Relaxed crystal structures

U2RhSi3 (P6/mmm), relaxed in r2SCAN:
{"group": "P6/mmm", "cell": {"a": 8.186, "c": 3.957}, "sites": [["U", "1a", 0, 0, 0], ["U", "3f", 0.5, 0, 0], ["Rh", "2d", "1/3", "2/3", 0.5], ["Si", "6m", 0.1649, 0.3298, 0.5]]}

Ce2PtSi3 (P6/mmm), relaxed in r2SCAN:
{"group": "P6/mmm", "cell": {"a": 8.218, "c": 4.315}, "sites": [["Ce", "1a", 0, 0, 0], ["Ce", "3f", 0.5, 0, 0], ["Pt", "2d", "1/3", "2/3", 0.5], ["Si", "6m", 0.1653, 0.3306, 0.5]]}

Th2PtSi3 (C2221), relaxed in r2SCAN:
{"group": "C222_1", "cell": {"a": 14.257, "b": 5.924, "c": 5.926}, "sites": [["Th", "4a", 0.2499, 0, 0], ["Th", "4b", 0, 0.7469, 0.25], ["Pt", "4a", 0.8309, 0, 0], ["Si", "4a", 0.6639, 0, 0], ["Si", "8c", 0.0829, 0.247, 0.2536]]}

La2PdSi3 (P6/mmm), relaxed in r2SCAN:
{"group": "P6/mmm", "cell": {"a": 8.318, "c": 4.412}, "sites": [["La", "1a", 0, 0, 0], ["La", "3f", 0.5, 0, 0], ["Pd", "2d", "1/3", "2/3", 0.5], ["Si", "6m", 0.1655, 0.331, 0.5]]}

Ac2PtSi3 (P6/mmm), relaxed in r2SCAN:
{"group": "P6/mmm", "cell": {"a": 8.4, "c": 4.656}, "sites": [["Ac", "1a", 0, 0, 0], ["Ac", "3f", 0.5, 0, 0], ["Pt", "2d", "1/3", "2/3", 0.5], ["Si", "6m", 0.1661, 0.3322, 0.5]]}

La2PtSi3 (Pmma), relaxed in r2SCAN:
{"group": "Pmma", "cell": {"a": 8.258, "b": 4.44, "c": 7.205}, "sites": [["La", "2a", 0, 0, 0], ["La", "2e", 0.25, 0, 0.5064], ["Pt", "2f", 0.25, 0.5, 0.1589], ["Si", "2f", 0.25, 0.5, 0.8268], ["Si", "4j", 1.0046, 0.5, 0.3345]]}
